Relaxed structures from a DFT study of Ti(N(CH3)2)3Cp adsorbed on Si-terminated C54-TiSi2(111)

They can include metastable forms and reference structures, such as a clean host or a free molecule. Learned potentials proposed many of the starting structures, and made any amorphous part.

A slab (C11H23N3Si64Ti33), relaxed in rev-vdW-DF2 with the first 40 atoms held:
134
Lattice="13.9682 0 0 -5.9337 13.0041 0 0 0 27.5" pbc="T T F"
Si 10.981 0.555 6
Si 1.509 2.181 6
Si 6.006 3.806 6
Si 10.502 5.432 6
Si 1.03 7.057 6
Si 5.526 8.683 6
Si -3.946 10.308 6
Si 0.551 11.934 6
Si 8.08 1.548 6.934
Si -1.392 3.174 6.934
Si 3.104 4.799 6.934
Si 7.601 6.425 6.934
Si -1.871 8.05 6.934
Si 2.625 9.676 6.934
Si 7.122 11.301 6.934
Si -2.35 12.927 6.934
Ti 13.449 0.798 7.256
Ti 3.977 2.423 7.256
Ti 8.473 4.049 7.256
Ti -0.999 5.674 7.256
Ti 3.498 7.3 7.256
Ti 7.994 8.925 7.256
Ti -1.478 10.551 7.256
Ti 3.019 12.176 7.256
Ti 6.051 0.165 8.19
Ti 10.548 1.791 8.19
Ti 1.076 3.416 8.19
Ti 5.572 5.042 8.19
Ti 10.068 6.667 8.19
Ti 0.597 8.293 8.19
Ti 5.093 9.918 8.19
Ti -4.379 11.544 8.19
Si 1.948 1.04 8.512
Si 6.445 2.666 8.512
Si 10.941 4.291 8.512
Si 1.469 5.917 8.512
Si 5.965 7.542 8.512
Si -3.506 9.168 8.512
Si 0.99 10.793 8.512
Si 5.486 12.419 8.512
Si 8.03 5.327 9.45
Si 8.507 0.454 9.454
Si 13.006 2.081 9.457
Si 3.533 3.702 9.456
Si -1.458 6.955 9.452
Si 3.053 8.578 9.459
Si 7.548 10.201 9.458
Si -1.92 11.832 9.456
Si 4.336 1.292 9.738
Si 8.829 2.925 9.712
Si -0.648 4.553 9.737
Si 3.859 6.168 9.739
Si 8.359 7.791 9.73
Si -1.118 9.423 9.725
Si 3.378 11.047 9.735
Si 7.873 12.668 9.74
Si 1.446 2.287 10.549
Si 5.937 3.919 10.542
Si 0.96 7.166 10.543
Si 5.461 8.782 10.538
Si -4.015 10.42 10.529
Si 0.489 12.042 10.546
Si 10.935 0.665 10.553
Si 10.42 5.561 10.608
Ti 6.815 1.527 11.131
Ti 11.307 3.16 11.141
Ti 1.844 4.775 11.131
Ti 6.36 6.401 11.141
Ti -3.136 8.048 11.101
Ti 1.363 9.651 11.134
Ti 5.86 11.268 11.131
Ti -3.615 12.901 11.138
Ti 13.365 0.925 11.904
Ti 3.89 2.556 11.901
Ti 8.401 4.167 11.883
Ti -1.157 5.795 11.924
Ti 3.408 7.426 11.905
Ti 7.935 9.02 11.902
Ti -1.547 10.688 11.892
Ti 2.937 12.296 11.904
Si 9.219 1.812 12.174
Si -0.272 3.467 12.234
Si -0.757 8.337 12.238
Si 4.696 0.217 12.266
Si 4.228 5.094 12.265
Si 8.862 6.647 12.3
Si 3.741 9.96 12.272
Si 8.217 11.582 12.274
Si 11.077 0.401 12.917
Si 1.597 2.069 12.913
Si 6.103 3.695 12.899
Si 1.1 6.915 12.895
Si 5.62 8.563 12.89
Si -3.843 10.239 12.877
Si 0.642 11.824 12.908
Si 10.602 5.114 13.19
H 11.806 2.845 14.688
H 9.59 2.614 14.757
H 7.243 6.399 14.818
H 7.956 8.743 14.815
H 8.46 3.975 14.863
H -1.09 6.527 14.899
N 10.524 4.508 15.082
H -2.641 8.687 15.053
H -1.307 4.333 15.152
C 9.39 3.563 15.282
C 11.767 3.731 15.348
C -1.539 6.912 15.812
C 8.423 8.624 15.814
C 7.565 6.406 15.875
C -2.354 8.06 15.896
H 9.298 9.28 15.853
N 8.762 7.237 16.051
H 7.738 5.368 16.192
H 9.244 3.351 16.354
H 11.785 3.368 16.389
Ti 10.261 6.172 16.532
H 6.73 6.803 16.484
H 7.678 8.974 16.557
C -1.417 6.358 17.115
C -2.751 8.214 17.253
H -0.86 5.461 17.376
H -3.399 8.989 17.652
C -2.159 7.169 18.009
N 9.608 5.25 18.102
H 11.339 4.034 18.258
H 7.877 6.421 18.43
C 10.439 4.305 18.826
C 8.48 5.652 18.924
H 9.883 3.369 19.028
H -2.275 7.009 19.078
H 7.827 4.787 19.153
H 10.764 4.711 19.806
H 8.826 6.062 19.895

A slab (C11H23N3Si64Ti33), relaxed in rev-vdW-DF2 with the first 40 atoms held:
134
Lattice="13.9682 0 0 -5.9337 13.0041 0 0 0 27.5" pbc="T T F"
Si 10.981 0.555 6
Si 1.509 2.181 6
Si 6.006 3.806 6
Si 10.502 5.432 6
Si 1.03 7.057 6
Si 5.526 8.683 6
Si -3.946 10.308 6
Si 0.551 11.934 6
Si 8.08 1.548 6.934
Si -1.392 3.174 6.934
Si 3.104 4.799 6.934
Si 7.601 6.425 6.934
Si -1.871 8.05 6.934
Si 2.625 9.676 6.934
Si 7.122 11.301 6.934
Si -2.35 12.927 6.934
Ti 13.449 0.798 7.256
Ti 3.977 2.423 7.256
Ti 8.473 4.049 7.256
Ti -0.999 5.674 7.256
Ti 3.498 7.3 7.256
Ti 7.994 8.925 7.256
Ti -1.478 10.551 7.256
Ti 3.019 12.176 7.256
Ti 6.051 0.165 8.19
Ti 10.548 1.791 8.19
Ti 1.076 3.416 8.19
Ti 5.572 5.042 8.19
Ti 10.068 6.667 8.19
Ti 0.597 8.293 8.19
Ti 5.093 9.918 8.19
Ti -4.379 11.544 8.19
Si 1.948 1.04 8.512
Si 6.445 2.666 8.512
Si 10.941 4.291 8.512
Si 1.469 5.917 8.512
Si 5.965 7.542 8.512
Si -3.506 9.168 8.512
Si 0.99 10.793 8.512
Si 5.486 12.419 8.512
Si 8.51 0.454 9.456
Si 13.004 2.078 9.455
Si 3.532 3.708 9.457
Si 8.029 5.328 9.455
Si -1.441 6.949 9.456
Si 3.038 8.587 9.452
Si 7.55 10.205 9.459
Si -1.924 11.828 9.458
Si 4.334 1.291 9.739
Si 8.834 2.918 9.737
Si -0.637 4.545 9.73
Si 3.847 6.178 9.727
Si 8.356 7.794 9.739
Si -1.114 9.418 9.731
Si 3.382 11.049 9.733
Si 7.874 12.674 9.735
Si 10.92 0.665 10.545
Si 1.45 2.297 10.55
Si 5.948 3.914 10.549
Si 10.432 5.547 10.53
Si 5.451 8.792 10.537
Si -4.008 10.409 10.539
Si 0.484 12.041 10.529
Si 0.949 7.188 10.593
Ti 6.814 1.521 11.136
Ti 11.312 3.154 11.133
Ti 6.342 6.406 11.131
Ti -3.115 8.028 11.148
Ti 1.366 9.667 11.121
Ti 5.86 11.278 11.136
Ti -3.614 12.899 11.129
Ti 1.839 4.794 11.151
Ti 13.365 0.924 11.902
Ti 3.892 2.554 11.901
Ti 8.383 4.185 11.898
Ti -1.062 5.795 11.898
Ti 3.364 7.431 11.905
Ti 7.915 9.059 11.901
Ti -1.539 10.656 11.903
Ti 2.948 12.319 11.893
Si -0.27 3.452 12.243
Si 4.235 5.089 12.203
Si 4.674 0.211 12.273
Si 9.189 1.848 12.265
Si 8.716 6.725 12.271
Si -0.633 8.287 12.296
Si 3.731 9.976 12.273
Si 8.235 11.594 12.271
Si 11.07 0.455 12.907
Si 1.604 2.031 12.907
Si 6.094 3.689 12.915
Si 10.591 5.325 12.873
Si 5.609 8.585 12.887
Si -3.851 10.202 12.892
Si 0.652 11.892 12.878
Si 1.136 6.777 13.14
H 2.439 4.564 14.555
H 3.638 6.451 14.665
H 1.262 10.041 14.814
H -1.217 10.421 14.791
H -1.286 5.111 14.925
H 0.731 4.441 15.025
H 2.951 8.044 15.044
N 1.539 6.429 15.084
H -2.579 7.434 15.117
C 1.672 4.955 15.248
C 2.908 6.981 15.307
C -1.432 5.674 15.846
C -1.287 10.009 15.818
C -2.127 6.897 15.95
H -2.255 9.505 15.906
C 1.09 9.829 15.885
N -0.178 9.12 16.084
H 1.998 4.705 16.273
H 1.942 9.249 16.265
H 3.213 6.851 16.358
H 1.08 10.794 16.427
H -1.269 10.874 16.511
Ti 0.167 7.317 16.561
C -0.964 5.317 17.139
C -2.081 7.308 17.31
H -0.383 4.43 17.384
H -2.502 8.222 17.722
C -1.374 6.323 18.048
N 1.305 7.514 18.11
H 1.715 5.436 18.198
H 0.966 9.568 18.474
C 1.836 6.35 18.796
H 2.918 6.471 18.995
C 1.418 8.692 18.952
H -1.167 6.351 19.114
H 2.478 8.92 19.176
H 1.338 6.186 19.774
H 0.909 8.534 19.925

A slab (C11H23N3Si64Ti33), relaxed in rev-vdW-DF2 with the first 40 atoms held:
134
Lattice="13.9682 0 0 -5.9337 13.0041 0 0 0 27.5" pbc="T T F"
Si 10.981 0.555 6
Si 1.509 2.181 6
Si 6.006 3.806 6
Si 10.502 5.432 6
Si 1.03 7.057 6
Si 5.526 8.683 6
Si -3.946 10.308 6
Si 0.551 11.934 6
Si 8.08 1.548 6.934
Si -1.392 3.174 6.934
Si 3.104 4.799 6.934
Si 7.601 6.425 6.934
Si -1.871 8.05 6.934
Si 2.625 9.676 6.934
Si 7.122 11.301 6.934
Si -2.35 12.927 6.934
Ti 13.449 0.798 7.256
Ti 3.977 2.423 7.256
Ti 8.473 4.049 7.256
Ti -0.999 5.674 7.256
Ti 3.498 7.3 7.256
Ti 7.994 8.925 7.256
Ti -1.478 10.551 7.256
Ti 3.019 12.176 7.256
Ti 6.051 0.165 8.19
Ti 10.548 1.791 8.19
Ti 1.076 3.416 8.19
Ti 5.572 5.042 8.19
Ti 10.068 6.667 8.19
Ti 0.597 8.293 8.19
Ti 5.093 9.918 8.19
Ti -4.379 11.544 8.19
Si 1.948 1.04 8.512
Si 6.445 2.666 8.512
Si 10.941 4.291 8.512
Si 1.469 5.917 8.512
Si 5.965 7.542 8.512
Si -3.506 9.168 8.512
Si 0.99 10.793 8.512
Si 5.486 12.419 8.512
Si 8.506 0.457 9.459
Si 13.003 2.076 9.455
Si 3.534 3.698 9.452
Si 8.015 5.335 9.451
Si -1.443 6.953 9.459
Si 3.052 8.578 9.457
Si 7.551 10.207 9.457
Si -1.921 11.831 9.455
Si 4.337 1.296 9.73
Si 8.825 2.926 9.729
Si -0.638 4.542 9.739
Si 3.859 6.167 9.725
Si 8.357 7.798 9.733
Si -1.118 9.421 9.735
Si 3.377 11.044 9.739
Si 7.875 12.67 9.738
Si 10.922 0.662 10.549
Si 1.44 2.294 10.534
Si 10.43 5.541 10.541
Si 0.966 7.159 10.546
Si 5.459 8.789 10.534
Si -4.007 10.416 10.545
Si 0.493 12.051 10.55
Si 5.925 3.932 10.588
Ti 11.318 3.152 11.132
Ti 1.857 4.776 11.137
Ti 6.339 6.411 11.118
Ti -3.131 8.027 11.137
Ti 1.362 9.649 11.129
Ti 5.857 11.274 11.137
Ti -3.614 12.904 11.13
Ti 6.814 1.543 11.158
Ti 13.363 0.931 11.899
Ti 3.913 2.548 11.9
Ti 8.338 4.179 11.903
Ti -1.076 5.804 11.905
Ti 3.433 7.41 11.894
Ti 7.919 9.064 11.897
Ti -1.56 10.676 11.902
Ti 2.934 12.308 11.903
Si 4.703 0.201 12.238
Si 9.206 1.839 12.219
Si -0.268 3.467 12.267
Si 4.323 5.038 12.267
Si 8.713 6.721 12.267
Si -0.751 8.338 12.268
Si 3.719 9.964 12.273
Si 8.232 11.598 12.267
Si 11.071 0.442 12.914
Si 1.611 2.056 12.878
Si 10.583 5.318 12.894
Si 1.135 6.949 12.904
Si 5.621 8.626 12.89
Si -3.856 10.202 12.906
Si 0.644 11.789 12.908
Si 6.109 3.58 13.146
H 6.507 6.257 14.578
H 7.031 1.236 14.674
H 8.502 2.95 14.741
H 1.733 4.135 14.878
H 3.867 6.562 14.882
H 5.295 1.421 14.984
N 6.414 3.24 15.095
H 8.054 4.622 15.149
C 6.288 1.768 15.294
H 2.899 1.988 15.3
C 7.838 3.57 15.372
C 5.979 6.304 15.53
C 4.587 6.47 15.693
H 2.177 5.579 15.815
C 2.084 4.49 15.866
N 3.339 3.852 16.217
C 3.152 2.401 16.296
H 6.464 1.51 16.353
H 8.091 3.354 16.423
H 1.3 4.235 16.605
Ti 5.15 4.304 16.562
H 4.053 1.89 16.661
C 6.561 6.199 16.823
H 2.323 2.157 16.987
H 7.619 6.059 17.034
C 4.301 6.452 17.084
H 3.318 6.532 17.54
C 5.526 6.297 17.784
N 5.555 3.403 18.232
H 7.591 4.007 18.261
H 3.565 2.874 18.736
C 6.839 3.531 18.902
H 5.644 6.242 18.863
H 7.23 2.536 19.192
C 4.569 2.892 19.172
H 4.826 1.866 19.5
H 6.754 4.132 19.831
H 4.532 3.523 20.082

A slab (C11H23N3Si64Ti33), relaxed in rev-vdW-DF2 with the first 40 atoms held:
134
Lattice="13.9682 0 0 -5.9337 13.0041 0 0 0 27.5" pbc="T T F"
Si 10.981 0.555 6
Si 1.509 2.181 6
Si 6.006 3.806 6
Si 10.502 5.432 6
Si 1.03 7.057 6
Si 5.526 8.683 6
Si -3.946 10.308 6
Si 0.551 11.934 6
Si 8.08 1.548 6.934
Si -1.392 3.174 6.934
Si 3.104 4.799 6.934
Si 7.601 6.425 6.934
Si -1.871 8.05 6.934
Si 2.625 9.676 6.934
Si 7.122 11.301 6.934
Si -2.35 12.927 6.934
Ti 13.449 0.798 7.256
Ti 3.977 2.423 7.256
Ti 8.473 4.049 7.256
Ti -0.999 5.674 7.256
Ti 3.498 7.3 7.256
Ti 7.994 8.925 7.256
Ti -1.478 10.551 7.256
Ti 3.019 12.176 7.256
Ti 6.051 0.165 8.19
Ti 10.548 1.791 8.19
Ti 1.076 3.416 8.19
Ti 5.572 5.042 8.19
Ti 10.068 6.667 8.19
Ti 0.597 8.293 8.19
Ti 5.093 9.918 8.19
Ti -4.379 11.544 8.19
Si 1.948 1.04 8.512
Si 6.445 2.666 8.512
Si 10.941 4.291 8.512
Si 1.469 5.917 8.512
Si 5.965 7.542 8.512
Si -3.506 9.168 8.512
Si 0.99 10.793 8.512
Si 5.486 12.419 8.512
Si 3.055 8.577 9.449
Si 8.506 0.447 9.458
Si 13.006 2.081 9.456
Si 3.532 3.703 9.455
Si 8.03 5.333 9.458
Si -1.442 6.953 9.457
Si 7.536 10.206 9.451
Si -1.921 11.829 9.459
Si 4.337 1.293 9.736
Si 8.831 2.915 9.739
Si -0.638 4.544 9.739
Si 3.855 6.175 9.713
Si 8.345 7.806 9.74
Si -1.116 9.418 9.739
Si 3.382 11.042 9.725
Si 7.876 12.675 9.724
Si 10.912 0.67 10.528
Si 1.448 2.288 10.547
Si 10.44 5.539 10.549
Si 0.962 7.168 10.546
Si -4.013 10.418 10.541
Si 0.485 12.032 10.547
Si 5.958 3.916 10.553
Si 5.453 8.809 10.609
Ti 6.818 1.515 11.129
Ti 11.312 3.149 11.139
Ti 1.841 4.777 11.133
Ti 6.333 6.41 11.142
Ti -3.13 8.027 11.134
Ti 1.386 9.652 11.14
Ti 5.857 11.3 11.095
Ti -3.61 12.901 11.136
Ti 13.374 0.935 11.892
Ti 3.897 2.539 11.905
Ti 8.391 4.176 11.904
Ti -1.082 5.808 11.901
Ti 3.428 7.416 11.88
Ti 7.83 9.047 11.934
Ti -1.564 10.676 11.906
Ti 2.959 12.27 11.898
Si 4.244 5.062 12.182
Si 8.723 6.717 12.23
Si 8.236 11.586 12.23
Si 4.71 0.202 12.271
Si 9.177 1.827 12.267
Si -0.279 3.468 12.267
Si -0.744 8.343 12.265
Si 3.89 9.896 12.266
Si 11.077 0.465 12.877
Si 1.601 2.067 12.908
Si 6.104 3.65 12.917
Si 10.593 5.32 12.914
Si 1.135 6.949 12.904
Si -3.875 10.165 12.891
Si 0.658 11.805 12.907
Si 5.618 8.365 13.208
H 6.864 6.097 14.72
H 4.661 5.842 14.77
H 2.752 9.266 14.805
H 3.498 7.17 14.978
H 7.2 12.326 14.981
H 7.697 7.623 15.061
N 5.559 7.75 15.094
H 8.34 10.158 15.115
H 3.887 11.671 15.057
C 4.462 6.775 15.324
C 6.832 7.01 15.341
C 3.089 9.711 15.739
C 3.674 10.988 15.878
H 5.719 12.619 15.92
C 6.704 12.142 15.953
C 7.95 10.125 16.149
N 6.614 10.72 16.215
H 4.386 6.511 16.393
H 6.909 6.721 16.402
H 7.95 9.079 16.485
Ti 5.329 9.379 16.592
H 7.315 12.641 16.731
H 8.653 10.682 16.798
C 3.002 9.124 17.031
H 2.602 8.137 17.254
C 3.958 11.192 17.256
H 4.427 12.069 17.695
C 3.528 10.044 17.971
N 6.03 8.565 18.205
H 4.536 7.057 18.286
H 7.489 10.037 18.639
C 5.339 7.49 18.897
H 3.609 9.891 19.044
H 6.041 6.671 19.147
C 7.01 9.166 19.096
H 7.796 8.436 19.373
H 4.891 7.839 19.85
H 6.53 9.498 20.039
